Relaxed structures from a DFT study of B at the Σ7 (21-30)[0001] symmetric tilt grain boundary in hcp Ru

They can include metastable forms and reference structures, such as a clean host or a free molecule. Learned potentials proposed many of the starting structures, and made any amorphous part.

A periodic cell (BRu108), relaxed in r2SCAN with the first 16 atoms held:
109
Lattice="4.2623 7.1544 0 -4.2623 7.1544 0 0 0 24.4834" pbc="T T T"
Ru 1.066 2.713 0.559
Ru -1.065 4.311 0.594
Ru 1.066 9.867 0.559
Ru -1.065 11.465 0.594
Ru -3.196 7.284 0.99
Ru 1.066 7.285 0.99
Ru -1.065 8.839 1.774
Ru 3.197 8.84 1.774
Ru 1.066 2.329 22.514
Ru 1.066 9.484 22.514
Ru -1.065 6.449 23.426
Ru 3.197 6.448 23.426
Ru 1.066 4.989 23.677
Ru 1.066 12.144 23.677
Ru -1.065 8.812 23.876
Ru 3.197 8.812 23.876
Ru 1.066 4.812 2.063
Ru 1.066 11.966 2.063
Ru -1.066 6.298 2.333
Ru 3.197 6.297 2.333
Ru 1.067 2.225 3.12
Ru 1.065 9.379 3.12
Ru -1.066 3.779 3.292
Ru -1.066 10.931 3.291
Ru -3.194 6.835 3.823
Ru 1.064 6.835 3.823
Ru -1.065 8.348 4.28
Ru 3.197 8.352 4.276
Ru 1.067 4.28 4.766
Ru 1.065 11.434 4.766
Ru -1.065 5.821 5.022
Ru 3.197 5.819 5.017
Ru -3.193 8.869 5.723
Ru 1.063 8.869 5.723
Ru -1.065 3.247 5.977
Ru -1.065 10.401 5.976
Ru -3.2 6.327 6.499
Ru 1.068 6.327 6.499
Ru -1.065 7.847 6.91
Ru 3.197 7.856 6.853
Ru 1.069 3.77 7.433
Ru 1.062 10.925 7.433
Ru -1.065 5.306 7.659
Ru -1.065 12.462 7.664
Ru -3.194 8.366 8.37
Ru 1.063 8.366 8.37
Ru -1.065 9.877 8.637
Ru -1.065 2.735 8.653
Ru -3.177 5.813 9.092
Ru 1.047 5.813 9.092
Ru 3.197 7.353 9.482
Ru -1.065 7.332 9.555
Ru 1.071 3.223 10.142
Ru 1.061 10.377 10.142
Ru -1.066 11.932 10.247
Ru -1.066 4.77 10.256
Ru -3.221 7.862 11.197
Ru 1.091 7.862 11.196
Ru -1.065 2.209 11.424
B 3.197 6.616 11.414
Ru -1.065 9.327 11.429
Ru -3.162 5.456 11.622
Ru 1.03 5.456 11.623
Ru 1.068 2.852 12.842
Ru -1.065 4.442 12.824
Ru 1.063 10.006 12.842
Ru -1.065 11.613 12.807
Ru -1.066 7.028 13.235
Ru 3.196 7.073 13.371
Ru -3.181 5.482 14.028
Ru 1.051 5.482 14.028
Ru -1.065 9.518 14.32
Ru -1.065 2.37 14.355
Ru -3.194 8.025 14.633
Ru 1.062 8.025 14.633
Ru -1.065 4.942 15.39
Ru -1.066 12.112 15.374
Ru 1.071 3.402 15.563
Ru 1.06 10.557 15.563
Ru -1.065 7.482 16.103
Ru 3.197 7.487 16.168
Ru -3.198 5.967 16.545
Ru 1.067 5.967 16.545
Ru -1.065 2.882 17.032
Ru -1.065 10.036 17.028
Ru -3.191 8.498 17.299
Ru 1.06 8.498 17.299
Ru -1.065 5.445 17.998
Ru 3.197 5.444 17.999
Ru 1.067 3.91 18.245
Ru 1.065 11.064 18.244
Ru -1.066 7.98 18.769
Ru 3.197 7.984 18.778
Ru -3.195 6.456 19.18
Ru 1.064 6.456 19.18
Ru -1.066 3.382 19.703
Ru -1.066 10.534 19.7
Ru 1.067 1.849 19.925
Ru 1.065 9.004 19.925
Ru -1.065 5.923 20.655
Ru 3.197 5.922 20.654
Ru 1.066 4.395 20.927
Ru 1.065 11.549 20.927
Ru -1.065 8.48 21.355
Ru 3.197 8.481 21.357
Ru -3.197 6.965 21.806
Ru 1.066 6.965 21.806
Ru -1.065 3.903 22.404
Ru -1.065 11.058 22.406

A periodic cell (BRu108), relaxed in r2SCAN with the first 16 atoms held:
109
Lattice="4.2623 7.1544 0 -4.2623 7.1544 0 0 0 24.4834" pbc="T T T"
Ru 1.066 2.713 0.559
Ru -1.065 4.311 0.594
Ru 1.066 9.867 0.559
Ru -1.065 11.465 0.594
Ru -3.196 7.284 0.99
Ru 1.066 7.285 0.99
Ru -1.065 8.839 1.774
Ru 3.197 8.84 1.774
Ru 1.066 2.329 22.514
Ru 1.066 9.484 22.514
Ru -1.065 6.449 23.426
Ru 3.197 6.448 23.426
Ru 1.066 4.989 23.677
Ru 1.066 12.144 23.677
Ru -1.065 8.812 23.876
Ru 3.197 8.812 23.876
Ru 1.066 4.822 2.06
Ru 1.066 11.977 2.06
Ru -1.065 6.309 2.33
Ru 3.197 6.308 2.331
Ru 1.066 2.253 3.121
Ru 1.066 9.408 3.121
Ru -1.065 3.799 3.293
Ru -1.065 10.953 3.291
Ru -3.196 6.866 3.819
Ru 1.066 6.866 3.819
Ru -1.065 8.386 4.279
Ru 3.197 8.387 4.277
Ru 1.067 4.32 4.76
Ru 1.066 11.475 4.76
Ru -1.065 5.861 5.019
Ru 3.197 5.86 5.022
Ru -3.196 8.917 5.718
Ru 1.065 8.917 5.718
Ru -1.065 3.296 5.964
Ru -1.065 10.449 5.97
Ru -3.198 6.379 6.503
Ru 1.068 6.379 6.503
Ru -1.065 7.905 6.903
Ru 3.197 7.907 6.881
Ru 1.069 3.829 7.424
Ru 1.062 10.984 7.424
Ru -1.065 5.36 7.66
Ru -1.065 12.515 7.668
Ru -3.193 8.435 8.369
Ru 1.063 8.436 8.369
Ru -1.065 2.82 8.645
Ru -1.065 9.963 8.646
Ru -3.206 5.897 9.107
Ru 1.076 5.897 9.107
Ru -1.065 7.398 9.518
Ru 3.197 7.422 9.507
Ru 1.079 3.332 10.115
Ru 1.053 10.487 10.115
Ru -1.066 4.869 10.246
Ru -1.065 12.042 10.293
Ru -3.184 7.952 11.066
Ru 1.054 7.952 11.065
Ru -1.065 2.314 11.309
Ru -1.065 9.413 11.397
Ru -3.187 5.47 11.625
Ru 1.056 5.47 11.625
Ru 3.196 7.043 12.323
Ru 1.067 2.851 12.824
Ru -1.065 4.442 12.795
Ru 1.066 10.006 12.824
Ru -1.066 11.597 12.845
Ru -1.066 7.007 13.176
Ru -3.179 5.465 14.024
Ru 1.049 5.465 14.024
Ru -1.065 2.293 14.271
B 3.197 6.701 14.288
Ru -1.065 9.459 14.309
Ru -3.228 7.953 14.539
Ru 1.097 7.952 14.539
Ru -1.065 4.857 15.378
Ru -1.065 12.011 15.436
Ru 1.063 3.324 15.546
Ru 1.069 10.479 15.546
Ru -1.065 7.434 16.056
Ru 3.197 7.429 16.212
Ru -3.169 5.907 16.552
Ru 1.039 5.906 16.553
Ru -1.065 2.821 17.025
Ru -1.065 9.964 17.038
Ru -3.189 8.443 17.295
Ru 1.06 8.443 17.295
Ru -1.065 5.408 17.998
Ru 3.197 5.407 18.005
Ru 1.068 3.869 18.239
Ru 1.064 11.024 18.239
Ru -1.065 7.939 18.768
Ru 3.197 7.95 18.813
Ru -3.196 6.421 19.184
Ru 1.066 6.421 19.184
Ru -1.065 3.349 19.693
Ru -1.065 10.501 19.699
Ru 1.069 1.817 19.924
Ru 1.063 8.972 19.924
Ru -1.065 5.898 20.651
Ru 3.197 5.899 20.661
Ru 1.067 4.373 20.924
Ru 1.064 11.528 20.924
Ru -1.065 8.459 21.354
Ru 3.198 8.465 21.359
Ru -3.194 6.948 21.806
Ru 1.064 6.949 21.806
Ru -1.065 3.896 22.407
Ru -1.065 11.049 22.409

A periodic cell (BRu108), relaxed in r2SCAN with the first 16 atoms held:
109
Lattice="4.2623 7.1544 0 -4.2623 7.1544 0 0 0 24.4834" pbc="T T T"
Ru 1.066 2.713 0.559
Ru -1.065 4.311 0.594
Ru 1.066 9.867 0.559
Ru -1.065 11.465 0.594
Ru -3.196 7.284 0.99
Ru 1.066 7.285 0.99
Ru -1.065 8.839 1.774
Ru 3.197 8.84 1.774
Ru 1.066 2.329 22.514
Ru 1.066 9.484 22.514
Ru -1.065 6.449 23.426
Ru 3.197 6.448 23.426
Ru 1.066 4.989 23.677
Ru 1.066 12.144 23.677
Ru -1.065 8.812 23.876
Ru 3.197 8.812 23.876
Ru 1.066 4.817 2.06
Ru 1.066 11.972 2.061
Ru -1.066 6.303 2.33
Ru 3.197 6.303 2.331
Ru 1.066 2.244 3.117
Ru 1.066 9.399 3.116
Ru -1.066 3.79 3.289
Ru -1.066 10.945 3.289
Ru -3.196 6.855 3.818
Ru 1.066 6.855 3.816
Ru -1.067 8.375 4.273
Ru 3.199 8.374 4.272
Ru 1.066 4.304 4.756
Ru 1.066 11.461 4.756
Ru -1.066 5.845 5.019
Ru 3.198 5.845 5.019
Ru -3.197 8.896 5.723
Ru 1.066 8.894 5.712
Ru -1.064 3.276 5.966
Ru -1.067 10.43 5.966
Ru -3.197 6.357 6.503
Ru 1.066 6.36 6.494
Ru -1.069 7.878 6.887
Ru 3.201 7.878 6.887
Ru 1.065 3.805 7.424
Ru 1.065 10.968 7.421
Ru -1.063 5.338 7.662
Ru -1.067 12.493 7.662
Ru 1.066 8.419 8.302
Ru -3.197 8.412 8.358
Ru -1.066 2.787 8.646
Ru -1.065 9.941 8.646
Ru -3.197 5.858 9.103
Ru 1.066 5.876 9.102
Ru -1.079 7.377 9.507
Ru 3.21 7.377 9.509
Ru 1.066 3.277 10.113
Ru 1.066 10.447 10.119
Ru -1.069 4.83 10.261
Ru -1.062 11.985 10.262
Ru 1.063 7.919 10.956
Ru -3.196 7.906 11.149
Ru -1.04 2.247 11.364
Ru -1.092 9.401 11.364
Ru 1.065 5.442 11.617
Ru -3.197 5.481 11.64
Ru 1.065 2.872 12.836
Ru -1.084 4.43 12.819
Ru 1.065 9.953 12.835
Ru -1.048 11.584 12.82
B 1.074 7.324 12.854
Ru -1.114 7.042 13.027
Ru 3.254 7.043 13.009
Ru -3.197 5.463 14.025
Ru 1.064 5.451 14.037
Ru -1.042 2.335 14.34
Ru -1.089 9.491 14.341
Ru -3.197 7.985 14.576
Ru 1.064 8.008 14.733
Ru -1.065 4.897 15.393
Ru -1.066 12.052 15.394
Ru 1.065 3.348 15.575
Ru 1.065 10.515 15.567
Ru 3.208 7.45 16.135
Ru -1.077 7.45 16.134
Ru -3.197 5.933 16.545
Ru 1.066 5.945 16.552
Ru -1.066 2.856 17.033
Ru -1.066 10.01 17.032
Ru -3.197 8.471 17.301
Ru 1.065 8.48 17.357
Ru -1.066 5.423 18.002
Ru 3.196 5.422 18.002
Ru 1.066 3.888 18.247
Ru 1.066 11.049 18.25
Ru -1.07 7.953 18.777
Ru 3.201 7.953 18.776
Ru -3.197 6.434 19.181
Ru 1.065 6.435 19.188
Ru -1.065 3.361 19.705
Ru -1.068 10.516 19.705
Ru 1.066 1.826 19.921
Ru 1.065 8.979 19.93
Ru -1.066 5.908 20.655
Ru 3.197 5.908 20.655
Ru 1.065 4.382 20.931
Ru 1.065 11.539 20.93
Ru -1.066 8.47 21.36
Ru 3.199 8.471 21.36
Ru -3.197 6.956 21.804
Ru 1.066 6.956 21.808
Ru -1.065 3.898 22.409
Ru -1.064 11.052 22.409

A periodic cell (BRu107), relaxed in r2SCAN with the first 16 atoms held:
108
Lattice="4.2623 7.1544 0 -4.2623 7.1544 0 0 0 24.4834" pbc="T T T"
Ru 1.066 2.713 0.559
Ru -1.065 4.311 0.594
Ru 1.066 9.867 0.559
Ru -1.065 11.465 0.594
Ru -3.196 7.284 0.99
Ru 1.066 7.285 0.99
Ru -1.065 8.839 1.774
Ru 3.197 8.84 1.774
Ru 1.066 2.329 22.514
Ru 1.066 9.484 22.514
Ru -1.065 6.449 23.426
Ru 3.197 6.448 23.426
Ru 1.066 4.989 23.677
Ru 1.066 12.144 23.677
Ru -1.065 8.812 23.876
Ru 3.197 8.812 23.876
Ru 1.067 4.801 2.091
Ru 1.067 11.956 2.088
Ru -1.062 6.292 2.367
Ru 3.195 6.292 2.368
Ru 1.067 2.21 3.146
Ru 1.066 9.362 3.145
Ru -1.065 3.761 3.321
Ru -1.064 10.916 3.321
Ru -3.195 6.82 3.865
Ru 1.068 6.819 3.879
Ru -1.064 8.334 4.31
Ru 3.199 8.334 4.31
Ru 1.067 4.257 4.806
Ru 1.067 11.412 4.802
Ru -1.06 5.8 5.071
Ru 3.195 5.8 5.071
Ru -3.195 8.843 5.779
Ru 1.067 8.832 5.783
Ru -1.059 3.222 6.025
Ru -1.068 10.377 6.025
Ru -3.195 6.299 6.548
Ru 1.067 6.3 6.583
Ru -1.063 7.813 6.963
Ru 3.199 7.813 6.963
Ru 1.068 3.734 7.508
Ru 1.068 10.897 7.481
Ru -1.045 5.277 7.715
Ru -1.081 12.432 7.716
Ru 1.068 8.319 8.444
Ru -3.195 8.331 8.451
Ru -1.068 2.703 8.707
Ru -1.059 9.857 8.707
Ru -3.193 5.773 9.113
Ru 1.068 5.79 9.305
Ru -1.057 7.299 9.647
Ru 3.193 7.3 9.647
Ru 1.068 3.168 10.197
Ru 1.069 10.305 10.189
Ru -1.074 4.755 10.312
Ru -1.052 11.907 10.31
Ru -3.194 7.878 11.298
Ru -1.108 2.103 11.49
B 1.081 5.076 11.51
Ru 1.069 7.608 11.463
Ru -1.018 9.259 11.487
Ru -3.197 5.497 11.595
Ru -1.071 4.49 12.728
Ru -1.056 11.644 12.73
Ru 1.068 2.911 12.818
Ru 1.068 10.088 12.855
Ru -1.118 7.092 13.22
Ru 3.253 7.09 13.221
Ru 1.067 5.586 13.67
Ru -3.193 5.506 13.985
Ru -1.062 2.406 14.294
Ru -1.064 9.56 14.294
Ru 1.067 8.045 14.514
Ru -3.195 8.068 14.55
Ru -1.04 4.986 15.295
Ru -1.086 12.141 15.294
Ru 1.067 3.445 15.486
Ru 1.067 10.593 15.528
Ru -1.058 7.513 16.028
Ru 3.193 7.513 16.027
Ru 1.068 5.995 16.424
Ru -3.194 5.99 16.486
Ru -1.058 2.918 16.982
Ru -1.069 10.072 16.982
Ru -3.195 8.531 17.231
Ru 1.068 8.518 17.239
Ru -1.057 5.472 17.93
Ru 3.192 5.471 17.931
Ru 1.067 3.938 18.194
Ru 1.068 11.092 18.2
Ru -1.066 8.005 18.725
Ru 3.2 8.005 18.724
Ru -3.195 6.474 19.134
Ru 1.067 6.475 19.112
Ru -1.064 3.399 19.66
Ru -1.065 10.554 19.66
Ru 1.067 1.871 19.887
Ru 1.067 9.02 19.887
Ru -1.061 5.936 20.61
Ru 3.195 5.935 20.61
Ru 1.067 4.402 20.897
Ru 1.067 11.558 20.901
Ru -1.064 8.498 21.326
Ru 3.197 8.498 21.326
Ru -3.196 6.97 21.774
Ru 1.067 6.971 21.772
Ru -1.065 3.913 22.39
Ru -1.065 11.067 22.39

A periodic cell (BRu107), relaxed in r2SCAN with the first 16 atoms held:
108
Lattice="4.2623 7.1544 0 -4.2623 7.1544 0 0 0 24.4834" pbc="T T T"
Ru 1.066 2.713 0.559
Ru -1.065 4.311 0.594
Ru 1.066 9.867 0.559
Ru -1.065 11.465 0.594
Ru -3.196 7.284 0.99
Ru 1.066 7.285 0.99
Ru -1.065 8.839 1.774
Ru 3.197 8.84 1.774
Ru 1.066 2.329 22.514
Ru 1.066 9.484 22.514
Ru -1.065 6.449 23.426
Ru 3.197 6.448 23.426
Ru 1.066 4.989 23.677
Ru 1.066 12.144 23.677
Ru -1.065 8.812 23.876
Ru 3.197 8.812 23.876
Ru 1.068 4.826 2.082
Ru 1.068 11.981 2.081
Ru -1.062 6.317 2.356
Ru 3.2 6.317 2.356
Ru 1.069 2.271 3.145
Ru 1.069 9.425 3.146
Ru -1.062 3.812 3.318
Ru -1.061 10.966 3.318
Ru -3.192 6.885 3.856
Ru 1.071 6.887 3.858
Ru -1.06 8.412 4.318
Ru 3.203 8.412 4.317
Ru 1.072 4.344 4.801
Ru 1.071 11.5 4.796
Ru -1.056 5.887 5.072
Ru 3.2 5.886 5.073
Ru 1.073 1.803 5.767
Ru 1.073 8.95 5.765
Ru -1.058 3.333 6.018
Ru -1.058 10.487 6.017
Ru -3.189 6.416 6.558
Ru 1.073 6.417 6.582
Ru -1.057 7.947 6.947
Ru 3.206 7.948 6.947
Ru 1.075 3.876 7.483
Ru 1.075 11.03 7.48
Ru -1.048 5.407 7.746
Ru 3.198 5.41 7.751
Ru -3.186 8.482 8.441
Ru 1.077 8.47 8.437
Ru -1.048 2.868 8.7
Ru -1.06 10.021 8.7
Ru -3.186 5.945 9.176
Ru 1.076 5.946 9.258
Ru 3.206 7.468 9.645
Ru -1.049 7.469 9.651
Ru 1.077 3.414 10.201
Ru 1.079 10.552 10.154
Ru -1.039 4.944 10.372
Ru -1.069 12.096 10.369
Ru -3.19 8.045 11.138
Ru 1.086 8.022 11.158
Ru -1.054 2.376 11.39
Ru -1.054 9.523 11.383
Ru -3.19 5.495 11.676
Ru 1.091 5.543 11.975
Ru -1.078 7.087 12.509
Ru 3.272 7.082 12.509
Ru 1.078 2.902 12.85
Ru 1.067 10.064 12.829
Ru -1.083 4.485 12.917
Ru -1.024 11.629 12.934
Ru -3.189 5.53 14.059
B 0.223 5.854 14.089
Ru -1.068 2.193 14.218
Ru -1.057 9.333 14.205
Ru 1.053 7.775 14.317
Ru -3.207 7.909 14.442
Ru -1.048 11.984 15.346
Ru -1.131 4.81 15.416
Ru 1.066 3.251 15.493
Ru 1.039 10.37 15.49
Ru -1.059 7.363 16.049
Ru 3.176 7.371 16.052
Ru 1.069 5.85 16.37
Ru -3.217 5.871 16.56
Ru -1.075 2.781 16.988
Ru -1.064 9.954 16.986
Ru -3.195 8.436 17.211
Ru 1.061 8.4 17.233
Ru -1.056 5.378 17.969
Ru 3.176 5.373 17.973
Ru 1.058 3.831 18.184
Ru 1.06 10.993 18.207
Ru -1.07 7.907 18.708
Ru 3.195 7.906 18.711
Ru 1.059 6.393 19.113
Ru -3.201 6.391 19.154
Ru -1.066 3.316 19.662
Ru -1.073 10.471 19.659
Ru 1.063 1.784 19.884
Ru 1.061 8.928 19.877
Ru -1.065 5.881 20.623
Ru 3.189 5.88 20.616
Ru 1.061 4.353 20.892
Ru 1.063 11.508 20.898
Ru -1.067 8.447 21.336
Ru 3.194 8.448 21.336
Ru -3.2 6.935 21.78
Ru 1.065 6.933 21.769
Ru -1.066 3.894 22.393
Ru -1.067 11.049 22.393

A periodic cell (BRu107), relaxed in r2SCAN with the first 16 atoms held:
108
Lattice="4.2623 7.1544 0 -4.2623 7.1544 0 0 0 24.4834" pbc="T T T"
Ru 1.066 2.713 0.559
Ru -1.065 4.311 0.594
Ru 1.066 9.867 0.559
Ru -1.065 11.465 0.594
Ru -3.196 7.284 0.99
Ru 1.066 7.285 0.99
Ru -1.065 8.839 1.774
Ru 3.197 8.84 1.774
Ru 1.066 2.329 22.514
Ru 1.066 9.484 22.514
Ru -1.065 6.449 23.426
Ru 3.197 6.448 23.426
Ru 1.066 4.989 23.677
Ru 1.066 12.144 23.677
Ru -1.065 8.812 23.876
Ru 3.197 8.812 23.876
Ru 1.066 4.808 2.08
Ru 1.066 11.962 2.078
Ru -1.066 6.297 2.35
Ru 3.197 6.297 2.35
Ru 1.066 2.228 3.14
Ru 1.066 9.382 3.14
Ru -1.066 3.776 3.31
Ru -1.064 10.93 3.31
Ru -3.196 6.839 3.843
Ru 1.066 6.838 3.848
Ru -1.064 8.351 4.296
Ru 3.197 8.351 4.296
Ru 1.066 4.286 4.781
Ru 1.066 11.435 4.791
Ru -1.067 5.826 5.051
Ru 3.2 5.826 5.051
Ru -3.196 8.865 5.745
Ru 1.066 8.862 5.757
Ru -1.067 3.247 6.008
Ru -1.063 10.401 6.008
Ru -3.197 6.337 6.548
Ru 1.065 6.334 6.522
Ru -1.061 7.853 6.952
Ru 3.193 7.853 6.951
Ru 1.066 3.779 7.468
Ru 1.066 10.914 7.47
Ru -1.069 5.302 7.676
Ru -1.061 12.457 7.676
Ru -3.196 8.403 8.382
Ru 1.066 8.394 8.466
Ru -1.08 2.764 8.693
Ru -1.05 9.919 8.693
Ru -3.196 5.761 9.127
Ru 1.067 5.855 9.104
Ru 3.273 7.324 9.649
Ru -1.141 7.324 9.65
Ru 1.067 3.294 10.144
Ru 1.067 10.337 10.212
Ru -1.083 4.831 10.313
Ru -1.048 11.986 10.313
B -3.194 8.43 10.655
Ru 1.067 7.876 11.3
Ru -0.992 2.065 11.503
Ru -3.196 6.579 11.508
Ru -1.138 9.218 11.504
Ru 1.064 5.533 11.619
Ru -1.083 4.468 12.723
Ru -1.045 11.622 12.721
Ru 1.067 10.012 12.838
Ru 1.067 2.951 12.884
Ru -1.038 7.01 13.319
Ru 3.17 7.011 13.318
Ru -3.197 5.471 13.855
Ru 1.067 5.426 14.004
Ru -1.066 2.37 14.291
Ru -1.064 9.525 14.291
Ru -3.197 8.025 14.579
Ru 1.066 8.031 14.578
Ru -1.079 4.931 15.332
Ru -1.052 12.084 15.333
Ru 1.066 10.542 15.522
Ru 1.067 3.387 15.555
Ru -1.062 7.478 16.053
Ru 3.195 7.478 16.054
Ru -3.196 5.955 16.438
Ru 1.067 5.96 16.498
Ru -1.07 2.871 17.013
Ru -1.06 10.026 17.013
Ru -3.196 8.477 17.262
Ru 1.066 8.485 17.262
Ru -1.072 5.446 17.946
Ru 3.204 5.446 17.945
Ru 1.067 3.911 18.22
Ru 1.066 11.065 18.21
Ru -1.066 7.975 18.752
Ru 3.196 7.975 18.752
Ru -3.196 6.452 19.142
Ru 1.066 6.45 19.15
Ru -1.066 3.378 19.673
Ru -1.064 10.532 19.673
Ru 1.066 1.846 19.901
Ru 1.066 9.004 19.903
Ru -1.066 5.919 20.625
Ru 3.199 5.919 20.625
Ru 1.066 4.39 20.91
Ru 1.066 11.543 20.906
Ru -1.065 8.482 21.338
Ru 3.197 8.483 21.338
Ru -3.197 6.96 21.782
Ru 1.066 6.96 21.784
Ru -1.065 3.906 22.398
Ru -1.065 11.06 22.398

A slab (BRu107, net moment 6.2 μB), relaxed in r2SCAN with the first 16 atoms held:
108
Lattice="4.2623 7.1544 0 -4.2623 7.1544 0 0 0 36.46" pbc="T T F"
Ru 1.067 2.347 16.278
Ru 1.067 9.502 16.278
Ru -1.064 6.462 17.182
Ru 3.198 6.462 17.182
Ru 1.067 4.999 17.436
Ru 1.067 12.153 17.436
Ru -1.064 8.826 17.639
Ru 3.198 8.826 17.639
Ru 1.067 2.718 18.807
Ru -1.064 4.32 18.838
Ru 1.067 9.873 18.807
Ru -1.064 11.473 18.838
Ru -3.195 7.293 19.244
Ru 1.067 7.293 19.244
Ru -1.064 8.841 20.022
Ru 3.198 8.842 20.022
Ru -1.064 4.442 6.503
Ru -1.064 11.597 6.503
Ru 1.067 2.882 6.757
Ru 1.067 10.037 6.757
Ru -1.064 6.93 7.323
Ru 3.198 6.93 7.323
Ru -3.195 5.443 7.581
Ru 1.067 5.443 7.581
Ru -1.064 2.341 8.143
Ru -1.064 9.495 8.143
Ru -3.195 8.003 8.433
Ru 1.067 8.003 8.433
Ru -1.064 4.934 9.028
Ru -1.064 12.088 9.028
Ru 1.067 3.41 9.304
Ru 1.067 10.564 9.304
Ru -1.064 7.469 9.899
Ru 3.198 7.469 9.899
Ru -3.195 5.951 10.222
Ru 1.067 5.951 10.221
Ru -1.064 2.875 10.799
Ru -1.064 10.03 10.799
Ru -3.195 8.494 11.066
Ru 1.067 8.494 11.066
Ru -1.064 5.438 11.724
Ru 3.198 5.438 11.724
Ru 1.067 3.908 11.991
Ru 1.067 11.062 11.99
Ru -1.064 7.978 12.538
Ru 3.198 7.978 12.538
Ru -3.195 6.455 12.91
Ru 1.067 6.455 12.911
Ru -1.064 3.386 13.449
Ru -1.064 10.541 13.45
Ru 1.067 1.853 13.683
Ru 1.067 9.008 13.684
Ru -1.064 5.928 14.391
Ru 3.198 5.928 14.39
Ru 1.067 4.403 14.683
Ru 1.067 11.557 14.684
Ru -1.064 8.488 15.116
Ru 3.198 8.488 15.117
Ru -3.195 6.971 15.552
Ru 1.067 6.971 15.553
Ru -1.064 3.916 16.167
Ru -1.064 11.07 16.167
Ru 1.068 4.815 20.319
Ru 1.067 11.97 20.316
Ru -1.064 6.303 20.602
Ru 3.198 6.303 20.601
Ru 1.067 2.236 21.375
Ru 1.067 9.39 21.375
Ru -1.064 3.785 21.545
Ru -1.064 10.939 21.544
Ru -3.195 6.847 22.097
Ru 1.067 6.844 22.101
Ru -1.063 8.361 22.531
Ru 3.197 8.361 22.531
Ru 1.067 4.296 23.025
Ru 1.066 11.448 23.025
Ru -1.061 5.832 23.305
Ru 3.195 5.834 23.308
Ru -3.193 8.879 23.972
Ru 1.067 8.882 23.973
Ru -1.063 3.269 24.221
Ru -1.066 10.421 24.224
Ru -3.198 6.335 24.782
Ru 1.063 6.33 24.807
Ru -1.061 7.858 25.147
Ru 3.201 7.86 25.142
Ru 1.065 3.785 25.704
Ru 1.068 10.939 25.689
Ru -1.065 5.309 25.982
Ru -1.062 12.466 25.972
Ru -3.2 8.42 26.615
Ru 1.065 8.389 26.632
Ru -1.062 2.759 26.889
Ru -1.06 9.926 26.898
Ru -3.194 5.828 27.434
Ru 1.095 5.841 27.468
Ru 3.211 7.348 27.767
Ru -1.086 7.357 27.775
Ru 1.061 3.307 28.329
Ru 1.044 10.405 28.365
Ru -1.123 4.786 28.639
Ru -1.021 11.935 28.622
Ru -3.219 7.734 29.218
Ru 1.156 7.886 29.179
Ru -1.002 2.266 29.442
B -0.008 6.267 29.39
Ru -1.146 9.401 29.434
Ru -3.252 5.479 29.962

A slab (BRu108, net moment 5.6 μB), relaxed in r2SCAN with the first 16 atoms held:
109
Lattice="4.2623 7.1544 0 -4.2623 7.1544 0 0 0 36.46" pbc="T T F"
Ru 1.067 2.347 16.278
Ru 1.067 9.502 16.278
Ru -1.064 6.462 17.182
Ru 3.198 6.462 17.182
Ru 1.067 4.999 17.436
Ru 1.067 12.153 17.436
Ru -1.064 8.826 17.639
Ru 3.198 8.826 17.639
Ru 1.067 2.718 18.807
Ru -1.064 4.32 18.838
Ru 1.067 9.873 18.807
Ru -1.064 11.473 18.838
Ru -3.195 7.293 19.244
Ru 1.067 7.293 19.244
Ru -1.064 8.841 20.022
Ru 3.198 8.842 20.022
Ru -1.084 4.478 6.484
B -2.118 8.445 6.538
Ru -1.054 11.6 6.496
Ru 0.982 2.914 6.741
Ru 1.086 10.036 6.74
Ru -1.02 6.942 7.28
Ru 3.204 6.913 7.307
Ru -3.184 5.434 7.578
Ru 1.082 5.455 7.583
Ru -1.074 2.351 8.16
Ru -1.041 9.514 8.158
Ru -3.224 8.008 8.435
Ru 1.072 7.998 8.441
Ru -1.067 4.917 9.04
Ru -1.067 12.082 9.02
Ru 1.064 3.408 9.297
Ru 1.074 10.57 9.306
Ru -1.064 7.469 9.891
Ru 3.192 7.47 9.903
Ru 1.066 5.946 10.218
Ru -3.192 5.953 10.214
Ru -1.068 2.879 10.798
Ru -1.069 10.031 10.792
Ru -3.19 8.491 11.063
Ru 1.069 8.491 11.068
Ru -1.065 5.441 11.722
Ru 3.199 5.439 11.719
Ru 1.068 3.911 11.992
Ru 1.064 11.06 11.992
Ru -1.065 7.977 12.537
Ru 3.198 7.979 12.536
Ru -3.196 6.456 12.909
Ru 1.068 6.454 12.911
Ru -1.064 3.386 13.451
Ru -1.064 10.54 13.453
Ru 1.067 1.854 13.683
Ru 1.066 9.008 13.683
Ru -1.065 5.928 14.39
Ru 3.199 5.927 14.391
Ru 1.067 4.402 14.681
Ru 1.067 11.557 14.682
Ru -1.064 8.488 15.115
Ru 3.199 8.489 15.116
Ru -3.196 6.971 15.551
Ru 1.067 6.971 15.552
Ru -1.064 3.916 16.166
Ru -1.065 11.071 16.166
Ru 1.067 4.814 20.316
Ru 1.067 11.969 20.316
Ru -1.064 6.302 20.596
Ru 3.198 6.302 20.596
Ru 1.067 2.236 21.374
Ru 1.067 9.39 21.374
Ru -1.064 3.785 21.547
Ru -1.064 10.939 21.547
Ru -3.196 6.845 22.091
Ru 1.067 6.845 22.091
Ru -1.064 8.362 22.531
Ru 3.198 8.362 22.531
Ru 1.067 4.296 23.026
Ru 1.067 11.45 23.026
Ru -1.064 5.835 23.305
Ru 3.198 5.834 23.305
Ru -3.196 8.877 23.977
Ru 1.067 8.877 23.977
Ru -1.064 3.265 24.227
Ru -1.064 10.42 24.227
Ru -3.196 6.338 24.78
Ru 1.067 6.338 24.78
Ru -1.064 7.86 25.15
Ru 3.198 7.86 25.15
Ru 1.067 3.783 25.695
Ru 1.067 10.938 25.695
Ru -1.064 5.309 25.961
Ru -1.064 12.463 25.962
Ru -3.195 8.409 26.614
Ru 1.067 8.409 26.614
Ru -1.064 2.784 26.909
Ru -1.064 9.939 26.909
Ru -3.196 5.825 27.438
Ru 1.067 5.825 27.438
Ru -1.064 7.34 27.794
Ru 3.198 7.34 27.794
Ru 1.067 3.287 28.35
Ru 1.067 10.441 28.35
Ru -1.064 4.813 28.643
Ru -1.064 11.967 28.643
Ru -3.196 7.731 29.194
Ru 1.067 7.731 29.193
Ru -1.064 2.22 29.443
Ru -1.064 9.374 29.443
Ru -3.196 5.501 29.959
Ru 1.067 5.501 29.959
